Relaxed structures from a DFT study of these cases:
- an O vacancy with added 2 H near the interface of amorphous HfO2 on amorphous InGa3Zn2O8
- an O vacancy near the interface of amorphous HfO2 on amorphous InGa3Zn2O8

They can include metastable forms and reference structures, such as a clean host or a free molecule. Learned potentials proposed many of the starting structures, and made any amorphous part.

A periodic cell (Ga30H2Hf40In10O159Zn20, charge +2), relaxed in r2SCAN:
261
Lattice="11 0 0 0 11 0 0 0 25.96" pbc="T T T"
O 6.301 8.408 0
Ga 0.901 4.835 0.192
O 0.669 1.325 0.372
Ga 1.827 9.366 0.555
O 4.537 5.735 0.741
O 4.296 10.986 0.659
O 10.309 5.829 0.934
O 0.509 8.097 0.863
O 3.456 8.457 0.909
Zn 4.801 1.879 1
In 9.776 2.441 1.096
O 7.738 9.957 1.305
Zn 7.322 0.843 1.718
O 1.852 5.512 1.679
O 7.194 5.856 1.707
Zn 7.096 7.97 1.771
In 9.821 9.795 1.82
O 1.076 10.377 1.949
Ga 1.43 1.294 2.13
O 6.247 2.621 2.145
Zn 5.722 4.571 2.073
Ga 4.513 9.772 2.094
O 3.182 2.026 2.18
Ga 0.528 6.777 2.277
O 9.031 7.765 2.344
O 0.614 3.037 2.367
O 9.362 0.855 2.463
Ga 8.904 5.622 2.535
In 3.482 6.763 2.461
O 8.931 3.732 2.556
Zn 2.648 3.837 2.707
O 5.24 8.074 2.854
O 5.79 0.051 2.97
O 1.73 7.857 3.168
O 4.252 4.899 3.388
O 3.369 10.159 3.498
Zn 7.576 2.874 3.62
O 10.598 5.805 3.559
Zn 4.073 1.006 3.703
Ga 1.525 9.668 3.734
Ga 0.156 4.068 3.865
O 10.307 9.637 3.989
O 1.172 0.764 4.068
O 8.179 6.045 4.304
In 10.076 0.789 4.494
In 9.05 7.954 4.49
Ga 6.742 10.647 4.47
O 1.889 4.261 4.57
Ga 5.441 7.884 4.708
O 7.09 8.884 4.715
O 8.008 0.975 4.931
O 3.462 6.897 4.887
O 10.232 2.961 5.013
O 6.639 3.536 5.125
O 3.678 2 5.241
Ga 3.453 5.049 5.159
Ga 7.196 5.195 5.548
O 1.607 9.342 5.603
O 5.864 6.43 5.717
O 5.84 0.255 5.966
In 1.889 1.306 5.99
Zn 5.063 2.906 6.131
Ga 2.742 8.041 6.104
O 4.551 8.71 6.348
O 9.706 7.914 6.467
O 10.789 0.348 6.565
Ga 7.406 1.146 6.746
Zn 10.978 9.342 6.656
Ga 10.399 3.412 6.776
O 4.049 4.511 6.851
Ga 4.707 10.409 7.106
O 1.031 2.704 7.291
O 7.863 5.22 7.299
O 10.459 5.154 7.29
O 3.007 0.079 7.39
Zn 5.626 7.258 7.4
O 9.031 2.337 7.542
O 6.237 2.328 7.594
Ga 9.045 6.644 7.618
O 2.004 7.455 7.695
O 8.242 10.779 7.772
Ga 9.858 0.648 8.179
Zn 0.883 5.939 8.159
O 7.349 7.676 8.245
O 5.702 10.428 8.648
In 7.638 3.612 8.658
Ga 4.21 4.701 8.737
O 0.336 9.808 8.665
Ga 7.377 9.454 8.85
Ga 2.127 10.374 8.849
O 4.499 6.683 8.875
Zn 1.73 2.719 8.992
Zn 5.388 1.57 9.215
O 10.129 6.904 9.214
O 3.708 2.974 9.315
Ga 2.797 7.442 9.433
O 5.965 4.638 9.62
O 2.331 5.521 9.568
O 3.371 9.221 9.579
O 1.838 0.814 9.923
O 9.843 1.029 10.008
Ga 10.641 8.67 9.995
O 7.113 2.062 10.077
O 8.867 9.342 10.125
In 6.25 6.666 10.191
O 8.803 4.157 10.437
O 6.323 8.831 10.501
O 1.262 7.815 10.622
O 1.119 3.243 10.743
Ga 9.449 5.879 10.656
Ga 4.788 9.93 10.664
O 4.724 0.754 10.814
Ga 8.256 0.963 11.001
Zn 0.398 0.361 11.074
In 3.132 1.97 11.234
Ga 1.683 5.001 11.248
O 8.062 6.864 11.215
Zn 7.147 3.484 11.514
O 10.854 5.332 11.701
Ga 7.864 8.833 11.674
O 4.97 6.648 11.878
O 10.953 9.561 11.877
In 10.245 3.127 11.98
O 3.269 4.005 12.114
O 7.566 10.715 12.155
O 4.39 9.423 12.389
O 8.295 2.138 12.507
Ga 1.018 8.044 12.521
O 10.861 1.237 12.695
Ga 4.722 5.08 12.664
O 1.999 6.293 12.799
H 2.648 3.857 12.901
O 2.599 1.014 12.974
O 6.108 3.962 12.986
Zn 5.577 8.119 13.15
O 1.076 3.619 13.398
O 7.483 8.282 13.372
Zn 10.173 10.489 13.396
O 10.503 7.341 13.465
H 9.569 4.234 13.638
Zn 3.282 10.28 13.605
Hf 0.224 5.454 13.88
Hf 7.179 0.817 14.023
O 1.992 8.622 14.063
Hf 1.268 1.773 14.282
O 4.306 5.222 14.491
Zn 8.85 7.484 14.47
O 8.721 10.676 14.643
Hf 3.124 6.959 14.723
O 5.406 1.879 14.793
O 4.886 7.913 14.956
Hf 5.721 3.875 15.119
O 0.375 10.939 15.103
O 6.072 10.494 15.221
O 10.543 2.375 15.3
O 1.643 5.675 15.324
O 8.011 2.103 15.379
O 3.048 10.654 15.498
O 2.482 2.553 15.647
O 7.333 4.923 15.596
O 10.092 5.656 15.584
Hf 9.137 3.876 15.914
Hf 9.631 0.803 16.074
O 7.997 7.766 16.159
Hf 1.401 9.493 16.23
Hf 4.659 0.615 16.287
Hf 6.194 8.744 16.372
O 2.623 7.708 16.579
O 10.922 7.983 16.688
O 0.11 3.947 17.144
O 5.378 3.94 17.084
Hf 0.694 6.119 17.077
Hf 1.982 3.06 17.447
O 10.203 10.318 17.433
O 5.497 7.191 17.575
O 4.819 9.78 17.563
O 6.082 1.166 17.651
O 8.505 4.248 17.745
Hf 6.868 5.599 17.783
Hf 9.134 8.438 17.78
O 3.595 1.788 17.925
O 9.482 1.804 17.863
O 7.48 9.656 17.88
O 2.15 10.009 17.939
O 2.295 4.989 18.006
Hf 3.655 8.103 18.407
O 1.065 1.603 18.523
O 8.248 6.801 18.702
Hf 5.376 2.796 18.828
O 10.778 5.728 18.907
Hf 10.111 3.594 18.951
O 1.681 7.547 19.037
Hf 10.26 0.398 19.18
Hf 6.613 0.005 19.292
Hf 2.796 0.405 19.369
O 6.167 4.739 19.424
O 10.147 8.405 19.56
O 3.871 6.474 19.682
O 7.047 2.088 19.823
O 4.768 0.916 20.002
Hf 1.83 5.663 19.951
O 3.476 9.435 20.039
O 8.53 10.788 20.098
O 0.902 3.814 20.183
O 0.879 10.737 20.234
O 8.944 4.485 20.316
O 10.001 2.033 20.431
O 4.262 3.424 20.426
Hf 9.482 6.468 20.474
Hf 0.937 8.742 20.581
O 6.26 9.766 20.924
O 2.465 1.565 21.094
Hf 4.781 5.327 21.177
Hf 7.637 3.28 21.336
O 0.429 6.735 21.297
O 8.111 7.678 21.338
Hf 0.664 2.252 21.523
O 2.708 5.572 21.759
Hf 8.198 9.625 21.82
Hf 4.473 9.039 21.865
Hf 4.281 2.006 22.025
O 6.669 4.917 21.995
O 5.349 7.176 22.014
O 10.35 9.417 21.968
O 2.361 8.409 22.088
O 6.28 2.136 22.518
O 9.155 5.713 22.514
O 4.307 10.955 22.523
O 8.763 2.782 22.926
O 4.292 3.966 22.903
Hf 7.27 6.693 22.98
O 0.547 3.469 23.084
Hf 1.695 6.756 23.1
O 0.501 0.925 23.208
O 7.2 8.742 23.459
O 8.749 10.749 23.491
Hf 9.73 4.337 23.845
Hf 10.749 10.145 23.779
O 3.222 1.704 24.005
O 0.429 8.201 23.997
O 4.294 8.907 24.012
Hf 7.143 2.207 24.433
O 3.144 6.344 24.416
O 0.347 5.775 24.498
O 5.827 5.963 24.477
Hf 3.971 10.845 24.559
O 6.117 0.31 24.702
Hf 1.324 2.166 24.669
Hf 4.188 4.475 24.794
O 8.469 6.7 24.769
O 1.939 10.304 24.947
O 8.076 3.964 25.016
Hf 7.546 9.95 25.14
O 5.467 2.999 25.414
Hf 10.237 7.345 25.394
Hf 4.661 7.453 25.378
O 10.719 3.479 25.509
O 2.37 3.813 25.471
O 9.659 9.422 25.501
Zn 7.264 5.501 25.809
O 8.253 1.304 25.892

A periodic cell (Ga30H2Hf40In10O159Zn20, charge +2), relaxed in r2SCAN:
261
Lattice="11 0 0 0 11 0 0 0 25.96" pbc="T T T"
O 6.264 8.417 0
Ga 0.86 4.827 0.207
O 0.634 1.33 0.395
Ga 1.797 9.368 0.566
O 4.512 5.728 0.741
O 4.275 10.992 0.659
O 10.274 5.83 0.943
O 0.458 8.117 0.867
O 3.429 8.459 0.912
Zn 4.782 1.883 1.006
In 9.745 2.447 1.102
O 7.713 9.971 1.289
Zn 7.297 0.855 1.699
O 1.826 5.528 1.674
O 7.17 5.86 1.703
Zn 7.072 7.979 1.769
In 9.799 9.805 1.814
O 1.062 10.387 1.959
Ga 1.412 1.306 2.142
O 6.234 2.629 2.139
Zn 5.706 4.577 2.094
Ga 4.491 9.78 2.095
O 3.164 2.037 2.182
Ga 0.506 6.792 2.276
O 9.004 7.783 2.334
O 0.597 3.059 2.364
O 9.338 0.862 2.458
Ga 8.882 5.634 2.533
In 3.46 6.772 2.472
O 8.912 3.742 2.562
Zn 2.63 3.847 2.711
O 5.221 8.086 2.852
O 5.77 0.065 2.956
O 1.713 7.873 3.156
O 4.228 4.912 3.388
O 3.356 10.173 3.504
Zn 7.56 2.875 3.625
O 10.579 5.825 3.561
Zn 4.06 1.019 3.71
Ga 1.512 9.677 3.741
Ga 0.139 4.088 3.864
O 10.29 9.655 3.981
O 1.161 0.785 4.069
O 8.159 6.075 4.289
In 10.067 0.806 4.49
In 9.036 7.976 4.488
Ga 6.734 10.671 4.451
O 1.87 4.271 4.573
Ga 5.423 7.912 4.709
O 7.077 8.91 4.704
O 7.997 1.008 4.91
O 3.438 6.91 4.884
O 10.227 2.982 5.019
O 6.608 3.573 5.103
O 3.668 2.034 5.234
Ga 3.432 5.066 5.166
Ga 7.179 5.224 5.534
O 1.591 9.338 5.601
O 5.854 6.461 5.714
O 5.831 0.287 5.938
In 1.875 1.355 5.987
Zn 5.044 2.946 6.141
Ga 2.722 8.038 6.122
O 4.535 8.726 6.337
O 9.69 7.952 6.466
O 10.785 0.369 6.552
Ga 7.403 1.175 6.726
Zn 10.976 9.364 6.666
Ga 10.396 3.452 6.779
O 4.039 4.552 6.853
Ga 4.69 10.434 7.066
O 1.008 2.716 7.314
O 10.473 5.194 7.296
O 7.877 5.252 7.268
O 2.994 0.104 7.362
Zn 5.616 7.27 7.404
O 9.031 2.371 7.534
O 6.254 2.363 7.567
Ga 9.068 6.663 7.613
O 1.988 7.449 7.708
O 8.252 10.82 7.757
Ga 9.867 0.698 8.165
Zn 0.896 5.9 8.243
O 7.351 7.697 8.241
In 7.632 3.661 8.633
O 5.704 10.463 8.593
O 0.355 9.855 8.67
Ga 4.189 4.713 8.764
Ga 7.379 9.487 8.806
Ga 2.148 10.409 8.844
O 4.496 6.699 8.882
Zn 1.764 2.718 9
Zn 5.42 1.567 9.172
O 3.738 2.936 9.202
O 10.137 6.95 9.224
Ga 2.793 7.437 9.441
O 3.378 9.229 9.542
O 5.97 4.67 9.613
O 2.317 5.519 9.615
O 1.922 0.842 9.951
O 9.889 1.085 10.001
Ga 10.663 8.707 9.988
O 7.13 2.112 10.064
O 8.886 9.409 10.102
In 6.258 6.696 10.191
O 8.813 4.242 10.374
O 6.329 8.89 10.453
O 1.276 7.83 10.63
Ga 4.772 9.946 10.63
O 1.077 3.26 10.72
Ga 9.459 5.945 10.675
O 4.804 0.761 10.8
Ga 8.293 1.046 10.985
Zn 0.448 0.412 11.054
In 3.272 2.04 11.226
O 8.072 6.944 11.229
Ga 1.781 4.905 11.388
Zn 7.183 3.547 11.492
Ga 7.842 8.913 11.607
O 3.405 4.041 11.828
O 10.81 5.356 11.787
In 10.278 3.159 11.869
O 4.983 6.678 11.871
O 0.028 9.595 11.853
O 7.624 10.818 12.169
O 4.356 9.394 12.329
O 8.428 2.258 12.445
Ga 1.075 8.061 12.516
Ga 4.689 5.053 12.557
O 10.946 1.276 12.724
O 2.722 0.995 12.943
O 1.976 6.305 12.857
O 6.21 4.127 12.966
Zn 5.525 8.098 13.141
O 7.389 8.475 13.308
O 1.001 3.714 13.38
Zn 10.379 10.511 13.403
O 10.518 7.459 13.545
Zn 3.362 10.267 13.61
Hf 0.154 5.538 13.92
H 9.62 4.233 13.961
Hf 7.305 0.693 14.079
Hf 1.406 1.916 14.117
O 2.061 8.603 14.083
O 4.306 5.227 14.433
Zn 8.907 8.172 14.362
O 5.649 1.98 14.68
Hf 3.148 6.895 14.727
O 8.91 10.513 14.669
Hf 5.802 3.982 15.034
O 4.878 7.928 14.968
O 0.57 10.895 15.061
O 8.355 1.975 15.318
O 6.114 10.561 15.269
O 1.563 5.673 15.378
O 2.848 2.358 15.525
O 3.298 10.523 15.53
O 0.03 2.331 15.619
O 7.454 4.855 15.637
O 10.002 5.786 15.779
H 9.224 6.385 15.792
Hf 9.22 3.747 16.038
Hf 9.883 0.734 16.074
Hf 4.563 0.956 16.119
O 8.074 7.822 16.071
Hf 1.557 9.447 16.165
Hf 6.181 8.769 16.419
O 2.689 7.617 16.622
O 0.004 8.037 16.701
O 5.422 3.884 17.029
Hf 1.834 2.983 17.199
O 0.041 4.092 17.171
Hf 0.806 6.217 17.217
O 5.539 7.092 17.512
O 10.19 10.317 17.473
O 5.935 1.139 17.584
O 9.522 1.83 17.804
O 8.488 4.184 17.812
Hf 6.866 5.518 17.823
Hf 9.159 8.433 17.778
O 7.524 9.641 17.839
O 3.501 1.847 17.895
O 4.975 9.61 17.893
O 2.179 10.038 17.893
O 2.277 4.801 18.044
O 1.028 1.69 18.5
Hf 3.715 8.019 18.457
O 8.27 6.776 18.651
Hf 5.284 2.775 18.815
Hf 10.134 3.621 19.013
O 10.795 5.717 18.974
O 1.683 7.439 18.985
Hf 10.13 0.404 19.204
Hf 6.449 10.897 19.202
Hf 2.711 0.439 19.329
O 6.147 4.67 19.453
O 10.171 8.372 19.547
O 3.885 6.409 19.692
O 6.945 2.025 19.772
O 4.656 0.88 19.958
Hf 1.834 5.568 19.998
O 3.284 9.373 20.081
O 8.423 10.748 20.053
O 0.794 10.744 20.17
O 0.821 3.818 20.33
O 8.92 4.493 20.349
O 9.923 2.029 20.439
O 4.211 3.409 20.451
Hf 9.486 6.481 20.504
Hf 0.984 8.736 20.548
O 6.167 9.73 20.899
O 2.393 1.547 21.112
Hf 4.771 5.292 21.237
Hf 7.573 3.237 21.275
O 0.447 6.742 21.295
O 8.06 7.669 21.306
Hf 0.591 2.196 21.568
O 2.701 5.576 21.795
Hf 8.129 9.616 21.791
Hf 4.401 9.027 21.883
O 10.311 9.415 21.93
Hf 4.218 1.992 22.036
O 6.666 4.896 22.008
O 5.305 7.163 22.02
O 2.303 8.419 22.149
O 6.232 2.122 22.489
O 9.163 5.765 22.54
O 4.261 10.946 22.522
O 8.718 2.787 22.882
O 4.268 3.954 22.927
Hf 7.242 6.693 22.985
O 0.519 3.437 23.113
Hf 1.646 6.753 23.126
O 0.452 0.903 23.24
O 7.151 8.736 23.44
O 8.696 10.737 23.457
Hf 9.7 4.318 23.824
Hf 10.685 10.118 23.753
O 3.183 1.696 24.006
O 0.369 8.188 23.999
O 4.264 8.903 24.017
Hf 7.106 2.209 24.409
O 3.103 6.343 24.436
O 0.304 5.767 24.512
O 5.791 5.963 24.473
Hf 3.936 10.84 24.568
O 6.085 0.313 24.689
Hf 1.291 2.155 24.692
Hf 4.152 4.475 24.822
O 8.408 6.73 24.787
O 8.038 3.974 24.979
O 1.917 10.301 24.958
Hf 7.506 9.945 25.128
O 5.439 2.996 25.41
Hf 10.186 7.339 25.406
Hf 4.629 7.45 25.385
O 10.674 3.477 25.509
O 2.334 3.803 25.488
O 9.611 9.423 25.482
Zn 7.227 5.493 25.808
O 8.223 1.322 25.871

A periodic cell (Ga30H2Hf40In10O159Zn20), relaxed in r2SCAN:
261
Lattice="11 0 0 0 11 0 0 0 25.96" pbc="T T T"
Ga 0.874 4.849 0.206
O 0.644 1.333 0.36
Ga 1.833 9.354 0.545
O 4.295 10.992 0.633
O 4.527 5.748 0.686
O 0.616 7.993 0.759
O 10.284 5.827 0.936
O 3.478 8.468 0.887
Zn 4.784 1.889 0.998
In 9.741 2.446 1.097
O 7.702 9.97 1.312
Zn 7.296 0.86 1.737
O 1.852 5.503 1.678
O 7.186 5.879 1.709
Zn 7.098 7.982 1.796
In 9.79 9.834 1.847
O 1.027 10.353 1.909
Ga 1.406 1.293 2.127
O 6.248 2.608 2.124
Zn 5.771 4.558 2.147
Ga 4.517 9.778 2.084
O 3.162 2.027 2.156
Ga 0.523 6.776 2.265
O 9.076 7.794 2.301
O 0.59 3.04 2.363
O 9.335 0.874 2.47
O 8.883 3.726 2.532
Ga 8.907 5.605 2.529
In 3.482 6.77 2.464
Zn 2.658 3.838 2.695
O 5.244 8.08 2.838
O 5.774 0.052 2.983
O 1.718 7.867 3.138
O 4.263 4.908 3.356
O 3.336 10.169 3.445
O 10.604 5.794 3.549
Zn 7.604 2.814 3.649
Zn 4.057 1.004 3.693
Ga 1.502 9.668 3.729
Ga 0.191 4.069 3.889
O 1.185 0.76 4.039
O 10.329 9.648 3.988
O 8.181 6.064 4.267
In 10.102 0.801 4.525
O 1.929 4.261 4.547
In 9.086 7.95 4.492
Ga 6.759 10.655 4.475
Ga 5.471 7.89 4.7
O 7.125 8.885 4.656
O 8.027 0.997 4.934
O 3.467 6.893 4.864
O 10.233 2.977 5.02
O 6.596 3.574 5.052
Ga 3.497 5.045 5.161
O 3.715 1.963 5.253
Ga 7.222 5.192 5.529
O 1.632 9.329 5.593
O 5.893 6.433 5.701
O 5.92 0.208 6.018
In 1.927 1.251 6.011
Zn 5.101 2.881 6.148
Ga 2.77 8.029 6.117
O 4.589 8.688 6.339
O 9.737 7.914 6.472
O 10.848 0.353 6.578
Zn 0.011 9.343 6.673
Ga 7.498 1.098 6.79
Ga 10.46 3.398 6.796
O 4.109 4.508 6.839
Ga 4.756 10.37 7.131
O 10.524 5.164 7.25
O 1.115 2.729 7.274
O 7.911 5.195 7.267
O 3.054 0.027 7.406
Zn 5.674 7.232 7.402
O 6.327 2.315 7.575
O 9.134 2.309 7.606
Ga 9.126 6.601 7.613
O 2.056 7.447 7.721
O 8.347 10.773 7.854
Zn 0.956 5.885 8.182
Ga 9.986 0.631 8.279
O 7.408 7.636 8.264
In 7.705 3.597 8.65
Ga 4.257 4.645 8.748
O 0.372 9.823 8.681
O 5.761 10.379 8.675
O 4.572 6.629 8.889
Ga 7.466 9.413 8.876
Ga 2.188 10.331 8.879
Zn 1.795 2.618 8.988
Zn 5.466 1.519 9.188
O 3.792 2.87 9.194
O 10.213 6.858 9.236
Ga 2.871 7.393 9.452
O 2.373 5.476 9.578
O 3.441 9.179 9.616
O 6.034 4.572 9.685
O 1.934 0.774 9.955
Ga 10.713 8.649 9.999
O 7.204 1.991 10.064
O 9.977 1.06 10.169
In 6.354 6.631 10.177
O 8.956 9.315 10.155
O 8.879 4.106 10.448
O 6.454 8.815 10.532
Ga 4.893 9.901 10.642
Ga 9.566 5.818 10.677
O 1.325 7.803 10.651
O 1.199 3.141 10.77
O 4.886 0.728 10.859
Ga 8.3 0.877 11.011
In 3.3 1.994 11.203
O 8.171 6.804 11.244
Zn 0.626 0.35 11.28
Ga 1.851 4.859 11.295
Zn 7.142 3.444 11.481
Ga 7.984 8.734 11.708
In 10.287 2.958 11.783
O 10.936 5.155 11.768
O 3.446 3.993 11.851
O 5.079 6.642 11.87
O 0.019 9.574 11.927
O 7.856 10.626 12.289
O 4.569 9.353 12.373
O 8.275 2.097 12.522
Ga 4.754 5.021 12.517
Ga 1.05 8.028 12.516
O 2.628 0.782 12.753
O 2.039 6.231 12.847
O 10.942 1.281 12.922
O 6.212 4.037 13.014
Zn 5.69 8.013 13.167
O 10.562 7.296 13.427
O 7.582 8.211 13.424
Zn 10.036 10.45 13.364
Zn 3.411 10.131 13.535
O 1.367 3.502 13.666
H 2.284 3.802 13.77
H 9.867 3.965 13.845
Hf 0.235 5.426 13.868
Hf 7.328 0.869 14.062
O 2.06 8.578 14.05
Hf 1.579 1.378 14.34
O 4.228 5.186 14.377
Zn 8.883 7.395 14.562
Hf 3.123 6.89 14.686
O 5.654 1.979 14.808
O 8.733 10.696 14.821
O 4.862 7.89 14.945
O 0.323 10.694 15.015
Hf 5.662 3.969 15.072
O 5.971 10.573 15.169
O 8.407 2.19 15.314
O 2.918 10.801 15.322
O 1.601 5.653 15.363
O 3.003 2.389 15.535
O 9.976 5.826 15.483
O 7.277 5.03 15.584
O 0.373 2.062 15.873
Hf 9.036 4.055 15.936
Hf 9.818 0.838 16.133
Hf 4.551 0.821 16.192
O 7.909 7.847 16.197
Hf 1.413 9.401 16.156
Hf 6.098 8.863 16.339
O 2.595 7.668 16.568
O 10.863 8.055 16.697
O 10.913 4.115 17.045
O 5.361 4.005 17.065
Hf 0.642 6.187 17.093
Hf 1.794 2.971 17.152
O 4.65 9.82 17.462
O 10.016 10.382 17.525
O 5.934 1.215 17.63
O 5.421 7.264 17.587
O 8.389 4.304 17.759
Hf 6.768 5.678 17.811
Hf 9.01 8.512 17.797
O 2.02 10.134 17.84
O 3.454 1.875 17.933
O 9.456 1.868 17.892
O 7.321 9.687 17.942
O 2.14 4.842 17.989
Hf 3.612 8.125 18.383
O 0.982 1.792 18.601
O 8.173 6.851 18.718
Hf 5.25 2.867 18.807
Hf 10.071 3.654 18.946
O 10.714 5.765 18.896
O 1.613 7.536 18.957
Hf 10.135 0.469 19.25
Hf 6.497 0.072 19.309
Hf 2.679 0.495 19.341
O 6.034 4.818 19.423
O 10.093 8.428 19.551
O 3.791 6.484 19.656
O 6.934 2.144 19.79
Hf 1.779 5.653 19.92
O 4.657 0.947 19.985
O 3.347 9.462 19.996
O 8.419 10.848 20.127
O 0.799 10.775 20.187
O 0.73 3.923 20.311
O 8.84 4.522 20.258
O 4.183 3.457 20.438
O 9.872 2.101 20.486
Hf 9.439 6.493 20.463
Hf 0.898 8.764 20.529
O 6.181 9.804 20.941
O 2.371 1.623 21.107
Hf 4.727 5.353 21.183
Hf 7.612 3.281 21.33
O 0.398 6.783 21.259
O 8.058 7.702 21.316
Hf 0.571 2.32 21.555
O 2.649 5.587 21.738
Hf 4.383 9.063 21.846
Hf 8.14 9.638 21.828
O 10.3 9.47 21.931
Hf 4.206 2.039 22.028
O 6.631 4.918 21.974
O 5.307 7.207 21.986
O 2.303 8.434 22.074
O 9.13 5.708 22.444
O 6.227 2.143 22.489
O 4.211 10.975 22.494
O 4.251 4 22.904
O 8.695 2.842 22.965
Hf 7.251 6.685 22.956
O 0.471 3.505 23.126
Hf 1.645 6.766 23.086
O 0.449 0.948 23.216
O 7.255 8.709 23.495
O 8.714 10.768 23.486
Hf 10.705 10.157 23.762
Hf 9.636 4.423 23.921
O 0.336 8.2 23.939
O 3.17 1.722 23.996
O 4.296 8.93 23.981
Hf 7.102 2.197 24.42
O 5.822 5.98 24.441
O 3.127 6.384 24.375
O 0.326 5.793 24.503
Hf 3.926 10.862 24.545
O 6.074 0.301 24.643
Hf 1.272 2.201 24.667
O 8.521 6.499 24.711
Hf 4.156 4.5 24.812
O 1.917 10.279 24.922
O 8.028 3.913 25.105
Hf 7.521 9.988 25.163
O 5.42 2.994 25.381
Hf 10.21 7.364 25.403
Hf 4.66 7.473 25.359
O 10.679 3.497 25.52
O 2.337 3.837 25.458
O 9.633 9.412 25.502
Zn 7.192 5.484 25.823
O 8.21 1.243 25.855
O 6.324 8.392 25.941
